Relaxed point defects in Li2TaNbO6 (R3)

Each is one defect in a periodic cell, named by the atoms that it adds and removes. Nearby atoms may have rearranged, and its site needn't be the most stable one. Unless it was free, the lattice is the bulk crystal's, which may come from another functional.

One interstitial Ni atom (Li16Nb8NiO48Ta8, charge +4), loosely relaxed in r2SCAN:
81
Lattice="-5.1363 -8.8963 0 -10.2726 0 0 -5.1363 -2.9654 -9.2268" pbc="T T T"
Li -12.79 -7.41 -9.222
Li -7.734 -7.369 -9.225
Li -10.291 -3.017 -9.22
Ta -17.901 -10.326 -8.615
Ta -12.92 -10.337 -8.606
Ta -15.405 -6.02 -8.611
Ta -10.275 -5.933 -8.442
O -11.164 -10.472 -7.661
O -5.907 -4.435 -7.661
O -13.752 -2.894 -7.66
O -16.29 -10.575 -7.633
O -8.352 -8.92 -7.595
O -13.51 -8.818 -7.633
O -16.418 -7.303 -7.636
O -11.297 -7.25 -7.558
O -8.62 -6.167 -7.56
O -13.819 -6.101 -7.593
O -10.895 -4.382 -7.565
O -8.65 -2.776 -7.602
Li -10.241 -8.784 -7.017
Li -12.742 -4.53 -7.011
Li -7.832 -4.489 -7.022
Li -15.406 -8.9 -6.915
Nb -5.127 -2.969 -6.734
Nb -12.891 -7.456 -6.217
Nb -7.632 -7.429 -6.224
Nb -10.292 -2.896 -6.221
O -14.73 -10.29 -5.295
O -16.96 -8.786 -5.287
O -9.371 -7.726 -5.329
O -14.541 -7.616 -5.293
O -7.038 -5.896 -5.26
O -12.265 -5.812 -5.326
O -9.178 -4.258 -5.326
O -11.925 -3.151 -5.268
O -9.653 -10.511 -5.192
O -11.866 -8.74 -5.246
O -14.56 -4.187 -5.192
O -6.62 -3.094 -5.188
Li -10.273 -5.932 -4.782
Li -17.943 -10.38 -4.621
Li -12.862 -10.353 -4.616
Li -15.417 -5.962 -4.609
Ni -5.142 -2.965 -4.073
Ta -10.242 -8.822 -3.961
Ta -12.798 -4.506 -3.955
Ta -7.784 -4.458 -3.963
Ta -15.412 -8.897 -3.914
O -5.946 -4.404 -3.09
O -3.491 -2.948 -3.09
O -5.978 -1.549 -3.088
O -13.745 -9.134 -3.002
O -8.637 -9.076 -2.984
O -10.955 -7.378 -2.993
O -5.772 -7.336 -3.006
O -13.815 -5.783 -2.997
O -8.68 -5.804 -3.003
O -11.186 -4.614 -2.995
O -8.371 -2.945 -2.986
O -11.31 -1.338 -3.01
Li -12.859 -7.465 -2.387
Li -7.655 -7.407 -2.379
Li -10.306 -2.929 -2.375
Li -5.125 -2.965 -1.815
Nb -10.271 -5.93 -1.643
Nb -5.091 -5.92 -1.599
Nb -7.718 -1.525 -1.601
Nb -2.592 -1.441 -1.599
O -6.801 -6.108 -0.75
O -12.164 -8.845 -0.748
O -7.051 -8.826 -0.692
O -14.397 -7.263 -0.682
O -9.287 -7.275 -0.682
O -11.935 -6.11 -0.69
O -9.596 -4.402 -0.687
O -11.85 -2.833 -0.742
O -9.364 -1.698 -0.683
O -4.491 -4.384 -0.632
O -6.686 -2.81 -0.624
O -4.219 -1.703 -0.628
Li -15.405 -8.897 -0.535

One interstitial Ni atom (Li16Nb8NiO48Ta8), loosely relaxed in r2SCAN:
81
Lattice="-5.1363 -8.8963 0 -10.2726 0 0 -5.1363 -2.9654 -9.2268" pbc="T T T"
Li -12.85 -7.417 -9.191
Li -5.203 -2.981 -9.214
Li -10.27 -2.995 -9.116
Ta -18.01 -10.375 -8.607
Ta -12.873 -10.396 -8.523
Ta -15.404 -5.924 -8.514
Ta -10.31 -5.897 -8.527
O -11.227 -10.563 -7.579
O -13.513 -8.794 -7.643
O -16.401 -7.264 -7.614
O -11.262 -7.264 -7.607
O -13.751 -6.093 -7.605
O -8.616 -6.12 -7.627
O -10.906 -4.382 -7.576
O -5.822 -4.392 -7.608
O -13.844 -2.782 -7.569
O -8.748 -2.784 -7.558
O -16.42 -10.546 -7.522
O -8.373 -8.904 -7.537
Li -15.419 -8.885 -6.969
Li -12.815 -4.439 -7.003
Li -7.754 -4.412 -6.964
Li -10.307 -8.894 -6.932
Nb -12.856 -7.461 -6.229
Nb -7.723 -7.338 -6.236
Nb -5.185 -2.988 -6.206
Nb -10.277 -2.87 -6.115
Li -18.082 -10.232 -5.896
O -14.566 -10.141 -5.421
O -12.109 -3.218 -5.45
O -9.626 -10.326 -5.308
O -16.944 -8.695 -5.339
O -11.816 -8.743 -5.282
O -9.356 -7.612 -5.269
O -14.493 -7.525 -5.27
O -12.168 -5.888 -5.295
O -7.076 -5.821 -5.285
O -6.846 -3.146 -5.277
O -14.494 -4.341 -5.236
O -9.331 -4.266 -5.226
Li -12.792 -10.332 -4.592
Li -10.291 -5.943 -4.571
Li -5.214 -5.973 -4.546
Ta -15.387 -8.914 -3.987
Ta -12.89 -4.584 -3.972
Ni -11.837 -2.218 -3.952
Ta -10.224 -8.913 -3.899
Ta -7.728 -4.428 -3.896
O -13.712 -9.084 -3.024
O -10.93 -7.394 -2.983
O -5.783 -7.345 -3.046
O -13.843 -5.835 -2.956
O -8.706 -5.784 -2.977
O -11.221 -4.694 -3.007
O -6.073 -4.626 -2.977
O -3.197 -2.965 -2.969
O -8.391 -2.913 -2.961
O -6.103 -1.36 -3
O -8.609 -9.058 -2.936
O -11.085 -1.166 -2.669
Li -12.836 -7.439 -2.385
Li -7.674 -7.422 -2.322
Li -5.134 -2.973 -2.279
Li -10.201 -3.03 -2.15
Nb -10.292 -5.936 -1.601
Nb -5.184 -5.944 -1.598
Nb -7.708 -1.456 -1.62
Nb -2.595 -1.504 -1.593
O -12.16 -8.824 -0.668
O -14.46 -7.305 -0.656
O -11.982 -6.106 -0.676
O -6.85 -6.14 -0.693
O -9.627 -4.374 -0.686
O -4.499 -4.406 -0.68
O -11.835 -2.827 -0.655
O -6.704 -2.807 -0.667
O -4.261 -1.675 -0.651
O -7.117 -8.828 -0.593
O -9.339 -7.266 -0.622
O -9.342 -1.673 -0.645
Li -2.592 -4.412 -0.006

One interstitial Ni atom (Li16Nb8NiO48Ta8, charge +1, atomic moments summing to 1 μB), loosely relaxed in r2SCAN:
81
Lattice="-5.1363 -8.8963 0 -10.2726 0 0 -5.1363 -2.9654 -9.2268" pbc="T T T"
Li -12.856 -7.433 -8.708
Ta -17.976 -10.361 -8.592
Ta -10.291 -5.944 -8.552
Ta -12.838 -10.377 -8.539
Ta -15.404 -5.94 -8.547
O -11.166 -10.557 -7.655
O -16.403 -7.293 -7.658
O -10.959 -4.404 -7.668
O -13.825 -2.833 -7.655
O -16.326 -10.569 -7.646
O -13.485 -8.862 -7.571
O -8.383 -8.862 -7.632
O -11.28 -7.261 -7.579
O -13.769 -6.143 -7.573
O -8.638 -6.142 -7.647
O -5.783 -4.407 -7.649
O -8.7 -2.825 -7.644
Li -7.703 -4.457 -7.129
Li -15.402 -8.894 -6.958
Li -10.289 -8.89 -6.958
Li -12.832 -4.465 -6.965
Nb -7.716 -7.446 -6.258
Nb -10.3 -2.941 -6.266
Nb -5.061 -2.948 -6.284
Nb -12.841 -7.411 -6.119
O -7.027 -5.881 -5.369
O -9.296 -4.336 -5.363
O -6.798 -3.121 -5.399
O -14.767 -10.319 -5.317
O -9.595 -10.312 -5.31
O -16.979 -8.766 -5.31
O -11.846 -8.778 -5.257
O -14.526 -7.597 -5.271
O -9.366 -7.615 -5.304
O -12.152 -5.869 -5.268
O -14.398 -4.299 -5.312
O -11.946 -3.169 -5.323
Li -12.855 -10.372 -4.633
Li -10.265 -5.932 -4.614
Li -5.138 -5.918 -4.609
Li -2.561 -1.491 -4.582
Ta -7.674 -4.39 -4.175
Ta -15.441 -8.901 -3.931
Ta -10.248 -8.915 -3.931
Ta -12.834 -4.429 -3.928
O -6.04 -4.623 -3.102
O -8.383 -2.875 -3.14
O -13.768 -9.077 -3.006
O -8.608 -9.085 -2.998
O -10.909 -7.361 -3.019
O -5.826 -7.376 -3.009
O -13.827 -5.783 -3.024
O -8.633 -5.709 -2.984
O -11.181 -4.623 -3.001
O -3.23 -2.909 -3.016
O -6.108 -1.351 -2.999
O -11.275 -1.347 -3.009
Li -12.841 -7.403 -2.373
Li -7.709 -7.423 -2.36
Li -10.284 -2.952 -2.384
Li -5.106 -2.966 -2.38
Nb -5.12 -5.929 -1.651
Ni -7.721 -4.424 -1.655
Nb -7.724 -1.451 -1.658
Nb -10.278 -5.958 -1.645
Nb -2.571 -1.486 -1.596
O -12.172 -8.857 -0.703
O -7.043 -8.839 -0.685
O -14.394 -7.274 -0.709
O -9.265 -7.263 -0.684
O -11.942 -6.123 -0.694
O -6.824 -6.094 -0.695
O -9.53 -4.382 -0.7
O -4.493 -4.391 -0.704
O -6.775 -2.93 -0.708
O -11.836 -2.837 -0.688
O -9.366 -1.701 -0.715
O -4.258 -1.699 -0.706
Li -15.411 -8.899 -0.017
Li -2.572 -4.442 -0.007
Li -5.125 -0.015 -0.001

One interstitial Ni atom (Li16Nb8NiO48Ta8, charge +3, atomic moments summing to 1 μB), loosely relaxed in r2SCAN:
81
Lattice="-5.1363 -8.8963 0 -10.2726 0 0 -5.1363 -2.9654 -9.2268" pbc="T T T"
Li -12.816 -7.402 -9.215
Li -7.722 -7.382 -9.218
Li -10.285 -3.012 -9.213
Ta -17.911 -10.325 -8.618
Ta -12.93 -10.347 -8.602
Ta -15.414 -5.973 -8.588
Ta -10.27 -5.939 -8.443
O -11.184 -10.486 -7.683
O -13.745 -2.893 -7.672
O -16.298 -10.578 -7.635
O -8.344 -8.898 -7.608
O -13.525 -8.827 -7.632
O -16.413 -7.286 -7.638
O -11.285 -7.267 -7.564
O -13.802 -6.108 -7.607
O -8.609 -6.145 -7.572
O -10.909 -4.393 -7.572
O -5.87 -4.411 -7.65
O -8.664 -2.797 -7.613
Li -10.245 -8.825 -6.97
Li -12.764 -4.509 -6.994
Li -7.773 -4.475 -6.985
Li -15.419 -8.898 -6.932
Nb -5.094 -2.902 -6.668
Nb -12.892 -7.448 -6.221
Nb -7.644 -7.418 -6.223
Nb -10.283 -2.917 -6.218
O -9.629 -10.37 -5.336
O -14.728 -10.298 -5.303
O -16.959 -8.777 -5.293
O -11.87 -8.742 -5.261
O -9.368 -7.651 -5.318
O -14.538 -7.612 -5.29
O -7.027 -5.887 -5.273
O -12.255 -5.823 -5.325
O -9.185 -4.263 -5.32
O -11.927 -3.156 -5.278
O -14.531 -4.192 -5.201
O -6.624 -3.111 -5.188
Li -17.969 -10.368 -4.655
Li -10.269 -5.918 -4.74
Li -12.85 -10.373 -4.619
Li -15.415 -5.952 -4.602
Ni -5.129 -2.96 -4.054
Ta -10.24 -8.829 -3.984
Ta -12.817 -4.504 -3.957
Ta -15.409 -8.91 -3.918
Ta -7.749 -4.464 -3.941
O -3.467 -2.938 -3.086
O -5.987 -1.521 -3.087
O -13.739 -9.131 -3.009
O -8.628 -9.086 -3.011
O -10.952 -7.387 -3.005
O -5.777 -7.375 -2.987
O -13.821 -5.787 -2.997
O -8.698 -5.809 -3.01
O -11.196 -4.613 -2.997
O -6.005 -4.54 -3.009
O -8.363 -2.944 -2.99
O -11.3 -1.353 -3.014
Li -12.86 -7.45 -2.378
Li -7.674 -7.422 -2.375
Li -10.284 -2.936 -2.359
Li -5.145 -3 -1.818
Nb -10.269 -5.919 -1.646
Nb -5.123 -5.922 -1.599
Nb -7.699 -1.512 -1.611
Nb -2.597 -1.455 -1.612
O -12.152 -8.846 -0.746
O -7.07 -8.834 -0.704
O -14.395 -7.273 -0.686
O -9.296 -7.281 -0.687
O -11.94 -6.116 -0.701
O -6.817 -6.124 -0.728
O -9.612 -4.398 -0.686
O -11.849 -2.827 -0.732
O -9.357 -1.701 -0.699
O -4.49 -4.397 -0.628
O -6.685 -2.815 -0.632
O -4.227 -1.713 -0.644
Li -15.412 -8.9 -0.487

One interstitial Ni atom (Li16Nb8NiO48Ta8, charge +4), relaxed in HSE06:
81
Lattice="-5.1363 -8.8963 0 -10.2726 0 0 -5.1363 -2.9654 -9.2268" pbc="T T T"
Ta -17.902 -10.321 -8.616
Ta -12.923 -10.338 -8.606
Ta -15.402 -6.018 -8.61
Ta -10.274 -5.932 -8.447
O -5.889 -4.432 -7.651
O -13.765 -2.881 -7.652
O -16.306 -10.589 -7.627
O -11.171 -10.486 -7.647
O -8.337 -8.923 -7.593
O -13.492 -8.822 -7.63
O -16.426 -7.282 -7.632
O -11.305 -7.231 -7.557
O -8.635 -6.18 -7.553
O -13.832 -6.112 -7.588
O -10.876 -4.386 -7.563
O -8.656 -2.761 -7.599
Li -10.243 -8.777 -7.033
Li -12.738 -4.529 -7.026
Li -7.831 -4.489 -7.037
Li -15.405 -8.897 -6.933
Nb -5.13 -2.969 -6.731
Nb -12.887 -7.455 -6.22
Nb -7.632 -7.426 -6.226
Nb -10.293 -2.897 -6.224
O -14.751 -10.301 -5.294
O -16.958 -8.764 -5.287
O -9.357 -7.742 -5.323
O -14.522 -7.632 -5.294
O -7.06 -5.907 -5.258
O -12.285 -5.819 -5.319
O -9.171 -4.238 -5.318
O -11.905 -3.168 -5.267
O -9.666 -10.53 -5.179
O -11.863 -8.718 -5.247
O -14.564 -4.167 -5.18
O -6.602 -3.103 -5.176
Li -10.272 -5.932 -4.79
Li -17.939 -10.38 -4.631
Li -12.862 -10.349 -4.627
Li -15.42 -5.966 -4.62
Ni -5.142 -2.967 -4.075
Ta -10.244 -8.832 -3.954
Ta -7.774 -4.453 -3.952
Ta -15.413 -8.896 -3.916
Ta -12.805 -4.501 -3.948
O -5.944 -4.408 -3.087
O -3.488 -2.946 -3.093
O -5.982 -1.55 -3.091
O -13.759 -9.144 -2.994
O -8.646 -9.088 -2.98
O -10.936 -7.384 -2.986
O -5.753 -7.342 -3
O -13.824 -5.77 -2.994
O -8.685 -5.784 -2.993
O -11.203 -4.626 -2.984
O -8.356 -2.944 -2.985
O -11.316 -1.32 -3.004
Li -12.858 -7.464 -2.4
Li -7.652 -7.405 -2.393
Li -10.306 -2.925 -2.389
Li -5.125 -2.964 -1.821
Nb -10.269 -5.928 -1.652
Nb -5.092 -5.92 -1.601
Nb -7.717 -1.524 -1.603
Nb -2.592 -1.441 -1.6
O -12.186 -8.856 -0.74
O -7.068 -8.837 -0.686
O -9.285 -7.252 -0.679
O -14.396 -7.244 -0.68
O -11.915 -6.125 -0.689
O -6.784 -6.128 -0.745
O -9.618 -4.412 -0.682
O -11.844 -2.809 -0.735
O -9.347 -1.71 -0.682
Li -15.403 -8.897 -0.563
O -4.508 -4.397 -0.627
O -6.687 -2.79 -0.622
O -4.203 -1.716 -0.626
Li -7.652 -4.446 -0.009
Li -2.596 -4.402 -0.011
Li -5.155 -0.052 -0.006

One interstitial Ni atom (Li16Nb8NiO48Ta8, charge +3, atomic moments summing to 1 μB), relaxed in HSE06:
81
Lattice="-5.1363 -8.8963 0 -10.2726 0 0 -5.1363 -2.9654 -9.2268" pbc="T T T"
Ta -17.91 -10.319 -8.619
Ta -12.935 -10.347 -8.605
Ta -15.411 -5.971 -8.587
Ta -10.271 -5.938 -8.446
O -11.192 -10.503 -7.671
O -13.759 -2.877 -7.664
O -16.314 -10.592 -7.63
O -8.329 -8.899 -7.607
O -13.507 -8.832 -7.628
O -16.42 -7.265 -7.633
O -11.293 -7.248 -7.562
O -8.622 -6.157 -7.564
O -13.814 -6.121 -7.602
O -10.891 -4.396 -7.569
O -5.847 -4.408 -7.638
O -8.672 -2.781 -7.609
Li -10.244 -8.819 -6.983
Li -12.759 -4.509 -7.01
Li -7.772 -4.474 -6.998
Li -15.419 -8.897 -6.948
Nb -5.097 -2.898 -6.661
Nb -12.889 -7.448 -6.225
Nb -7.644 -7.416 -6.225
Nb -10.284 -2.918 -6.221
O -9.646 -10.379 -5.331
O -14.749 -10.309 -5.301
O -16.957 -8.754 -5.293
O -11.868 -8.719 -5.261
O -9.354 -7.665 -5.315
O -14.52 -7.629 -5.291
O -7.048 -5.898 -5.268
O -12.274 -5.831 -5.318
O -9.182 -4.245 -5.313
O -11.909 -3.172 -5.276
O -14.53 -4.171 -5.188
O -6.606 -3.127 -5.174
Li -17.966 -10.368 -4.669
Li -10.267 -5.919 -4.747
Li -12.848 -10.371 -4.631
Li -15.416 -5.954 -4.615
Ni -5.123 -2.96 -4.055
Ta -10.239 -8.839 -3.98
Ta -12.823 -4.5 -3.953
Ta -15.41 -8.909 -3.918
Ta -7.743 -4.46 -3.935
O -3.462 -2.938 -3.083
O -5.992 -1.522 -3.087
O -13.751 -9.144 -3.003
O -8.638 -9.098 -3.006
O -10.933 -7.393 -3.001
O -5.758 -7.379 -2.983
O -13.831 -5.772 -2.995
O -8.703 -5.79 -3.004
O -11.21 -4.626 -2.99
O -6.01 -4.551 -3.001
O -8.347 -2.946 -2.988
O -11.307 -1.335 -3.009
Li -12.859 -7.45 -2.395
Li -7.67 -7.42 -2.391
Li -10.285 -2.933 -2.374
Li -5.143 -2.998 -1.82
Nb -10.267 -5.916 -1.657
Nb -5.124 -5.923 -1.601
Nb -7.698 -1.512 -1.614
Nb -2.597 -1.455 -1.614
O -12.175 -8.855 -0.741
O -7.086 -8.844 -0.699
O -14.394 -7.255 -0.683
O -9.295 -7.258 -0.686
O -11.921 -6.13 -0.702
O -6.799 -6.143 -0.724
O -9.634 -4.408 -0.683
O -11.844 -2.803 -0.727
O -9.339 -1.712 -0.698
O -4.507 -4.409 -0.622
O -6.686 -2.795 -0.628
O -4.21 -1.725 -0.64
Li -15.411 -8.9 -0.501
Li -7.678 -4.438 -0.002
Li -2.584 -4.413 -0.003
Li -5.152 -0.048 0.001

One interstitial Ni atom (Li16Nb8NiO48Ta8, charge +2, atomic moments summing to 1.9 μB), relaxed in HSE06:
81
Lattice="-5.1363 -8.8963 0 -10.2726 0 0 -5.1363 -2.9654 -9.2268" pbc="T T T"
Li -12.838 -7.409 -8.711
Ta -17.978 -10.376 -8.567
Ta -12.841 -10.358 -8.551
Ta -15.395 -5.937 -8.549
Ta -10.287 -5.937 -8.549
O -11.185 -10.575 -7.659
O -16.41 -7.273 -7.669
O -10.934 -4.396 -7.667
O -16.341 -10.564 -7.623
O -13.463 -8.858 -7.569
O -8.364 -8.864 -7.63
O -11.279 -7.233 -7.569
O -13.782 -6.152 -7.562
O -8.643 -6.15 -7.637
O -5.759 -4.407 -7.645
O -13.825 -2.813 -7.634
O -8.713 -2.786 -7.646
Li -7.702 -4.443 -7.198
Li -15.385 -8.865 -6.97
Li -10.305 -8.888 -6.97
Li -12.827 -4.477 -6.975
Nb -7.719 -7.46 -6.279
Nb -10.303 -2.922 -6.281
Nb -5.08 -2.95 -6.28
Nb -12.837 -7.41 -6.13
O -7.008 -5.889 -5.371
O -9.299 -4.329 -5.371
O -6.804 -3.131 -5.378
O -14.773 -10.35 -5.298
O -9.622 -10.32 -5.315
O -16.968 -8.743 -5.312
O -11.827 -8.746 -5.259
O -14.502 -7.633 -5.267
O -9.332 -7.627 -5.303
O -12.193 -5.871 -5.258
O -14.417 -4.269 -5.298
O -11.93 -3.183 -5.32
Li -12.835 -10.351 -4.629
Li -15.379 -5.95 -4.635
Li -10.291 -5.943 -4.619
Li -2.565 -1.483 -4.587
Ta -7.704 -4.445 -4.239
Ta -15.448 -8.906 -3.932
Ta -10.243 -8.92 -3.932
Ta -12.832 -4.403 -3.935
O -13.771 -9.133 -3.007
O -8.615 -9.102 -3.002
O -10.884 -7.355 -3.015
O -5.788 -7.388 -2.992
O -13.872 -5.75 -3.019
O -8.658 -5.709 -3.005
O -11.212 -4.64 -2.986
O -6.138 -4.641 -3.003
O -8.32 -2.995 -3.008
O -3.221 -2.905 -3.011
O -11.284 -1.338 -3.012
O -6.121 -1.322 -2.997
Li -12.838 -7.41 -2.418
Li -7.701 -7.424 -2.378
Li -10.282 -2.954 -2.375
Li -5.128 -2.963 -2.386
Ni -7.707 -4.449 -1.692
Nb -10.309 -5.97 -1.643
Nb -5.079 -5.938 -1.648
Nb -2.565 -1.479 -1.601
Nb -7.718 -1.428 -1.646
O -12.179 -8.844 -0.694
O -7.071 -8.824 -0.699
O -14.41 -7.269 -0.693
O -9.276 -7.237 -0.689
O -11.939 -6.131 -0.702
O -6.844 -6.032 -0.717
O -9.503 -4.408 -0.711
O -4.505 -4.413 -0.692
O -6.77 -2.911 -0.709
O -11.811 -2.807 -0.697
O -9.336 -1.707 -0.701
O -4.23 -1.719 -0.702
Li -2.565 -4.417 -0.018
Li -5.106 -0.021 -0.02
Li -0.026 -0.017 -0.018

One interstitial Ni atom (Li16Nb8NiO48Ta8, charge +1, atomic moments summing to 1 μB), loosely relaxed in HSE06:
81
Lattice="-5.1363 -8.8963 0 -10.2726 0 0 -5.1363 -2.9654 -9.2268" pbc="T T T"
Li -12.855 -7.436 -8.724
Ta -17.976 -10.362 -8.586
Ta -10.291 -5.939 -8.554
Ta -12.835 -10.383 -8.534
Ta -15.41 -5.934 -8.543
O -10.939 -4.405 -7.661
O -16.34 -10.583 -7.637
O -11.179 -10.574 -7.639
O -13.469 -8.867 -7.574
O -8.359 -8.864 -7.631
O -16.415 -7.269 -7.648
O -11.286 -7.246 -7.583
O -13.782 -6.155 -7.573
O -8.652 -6.153 -7.641
O -5.768 -4.404 -7.64
O -13.833 -2.812 -7.648
O -8.71 -2.812 -7.638
Li -7.703 -4.455 -7.129
Li -15.402 -8.89 -6.976
Li -10.285 -8.888 -6.979
Li -12.831 -4.463 -6.984
Nb -7.714 -7.433 -6.255
Nb -5.07 -2.95 -6.277
Nb -10.294 -2.943 -6.264
Nb -12.841 -7.41 -6.134
O -7.051 -5.881 -5.355
O -9.292 -4.312 -5.352
O -6.781 -3.143 -5.382
O -14.787 -10.325 -5.319
O -9.614 -10.322 -5.307
O -11.841 -8.752 -5.26
O -16.978 -8.74 -5.306
O -14.508 -7.614 -5.274
O -9.351 -7.631 -5.306
O -12.174 -5.878 -5.269
O -14.393 -4.279 -5.31
O -11.928 -3.185 -5.319
Li -12.853 -10.368 -4.649
Li -10.268 -5.931 -4.63
Li -5.136 -5.919 -4.623
Li -12.831 -1.49 -4.595
Ta -7.685 -4.387 -4.135
Ta -15.437 -8.899 -3.933
Ta -10.251 -8.911 -3.93
Ta -12.832 -4.429 -3.928
O -6.042 -4.647 -3.09
O -8.37 -2.856 -3.146
O -13.779 -9.086 -3.002
O -8.621 -9.098 -2.996
O -10.889 -7.361 -3.011
O -5.802 -7.379 -3.004
O -13.834 -5.769 -3.019
O -8.657 -5.719 -2.991
O -11.195 -4.637 -2.993
O -3.213 -2.913 -3.015
O -11.283 -1.329 -3.009
O -6.115 -1.328 -2.997
Li -12.839 -7.401 -2.387
Li -7.702 -7.427 -2.375
Li -5.107 -2.962 -2.396
Li -10.282 -2.948 -2.401
Nb -5.117 -5.926 -1.654
Nb -7.728 -1.456 -1.661
Nb -10.269 -5.954 -1.644
Ni -7.716 -4.444 -1.65
Nb -2.57 -1.485 -1.601
O -12.195 -8.865 -0.704
O -7.064 -8.853 -0.68
O -14.392 -7.251 -0.709
O -9.261 -7.243 -0.684
O -11.917 -6.14 -0.699
O -6.776 -6.147 -0.678
O -9.585 -4.393 -0.685
O -4.51 -4.401 -0.706
O -6.765 -2.892 -0.705
O -11.837 -2.812 -0.683
O -9.352 -1.715 -0.713
O -4.239 -1.712 -0.706
Li -15.411 -8.899 -0.026
Li -2.57 -4.44 -0.018
Li -5.126 -0.015 -0.012

One interstitial Ni atom (Li16Nb8NiO48Ta8), loosely relaxed in HSE06:
81
Lattice="-5.1363 -8.8963 0 -10.2726 0 0 -5.1363 -2.9654 -9.2268" pbc="T T T"
Li -12.851 -7.417 -9.202
Li -5.204 -2.98 -9.225
Li -10.27 -2.992 -9.122
Ta -18.011 -10.375 -8.604
Ta -12.873 -10.392 -8.516
Ta -15.404 -5.922 -8.512
Ta -10.315 -5.899 -8.519
O -11.242 -10.576 -7.569
O -13.495 -8.793 -7.641
O -16.412 -7.243 -7.612
O -11.275 -7.249 -7.6
O -13.765 -6.102 -7.594
O -8.631 -6.134 -7.618
O -10.888 -4.388 -7.572
O -5.805 -4.391 -7.602
O -13.852 -2.766 -7.563
O -8.752 -2.762 -7.554
O -16.434 -10.559 -7.514
O -8.358 -8.909 -7.533
Li -15.419 -8.878 -6.989
Li -12.811 -4.435 -7.012
Li -7.757 -4.408 -6.975
Li -10.307 -8.893 -6.945
Nb -12.859 -7.459 -6.226
Nb -7.723 -7.34 -6.238
Nb -5.183 -2.987 -6.204
Nb -10.282 -2.859 -6.108
Li -18.08 -10.232 -5.907
O -14.555 -10.138 -5.436
O -12.09 -3.243 -5.443
O -9.643 -10.332 -5.305
O -16.94 -8.67 -5.343
O -11.814 -8.718 -5.279
O -9.34 -7.625 -5.268
O -14.48 -7.548 -5.267
O -12.19 -5.894 -5.282
O -7.097 -5.83 -5.282
O -6.827 -3.162 -5.27
O -14.493 -4.319 -5.228
O -9.33 -4.237 -5.221
Li -12.783 -10.33 -4.6
Li -5.213 -5.978 -4.559
Li -10.291 -5.939 -4.581
Ta -15.392 -8.939 -3.992
Ta -12.892 -4.573 -3.96
Ni -11.801 -2.221 -3.981
Ta -10.225 -8.911 -3.9
Ta -7.728 -4.43 -3.892
O -13.73 -9.104 -3.016
O -10.912 -7.396 -2.981
O -5.763 -7.358 -3.047
O -13.851 -5.817 -2.96
O -8.713 -5.769 -2.972
O -11.236 -4.708 -2.999
O -6.086 -4.64 -2.972
O -3.158 -2.958 -2.951
O -8.37 -2.917 -2.954
O -6.108 -1.34 -2.994
O -8.622 -9.078 -2.925
O -11.123 -1.155 -2.675
Li -12.838 -7.441 -2.406
Li -7.669 -7.425 -2.341
Li -5.132 -2.973 -2.297
Li -10.202 -3.028 -2.166
Nb -10.29 -5.938 -1.604
Nb -5.183 -5.95 -1.607
Nb -7.709 -1.456 -1.623
Nb -2.601 -1.498 -1.582
O -12.181 -8.833 -0.665
O -14.456 -7.285 -0.654
O -6.829 -6.159 -0.691
O -11.965 -6.122 -0.674
O -9.651 -4.384 -0.682
O -4.521 -4.418 -0.679
O -6.703 -2.785 -0.664
O -7.138 -8.841 -0.589
O -9.334 -7.245 -0.621
O -11.838 -2.802 -0.648
O -9.328 -1.689 -0.646
O -4.246 -1.689 -0.645
Li -2.593 -4.412 -0.018
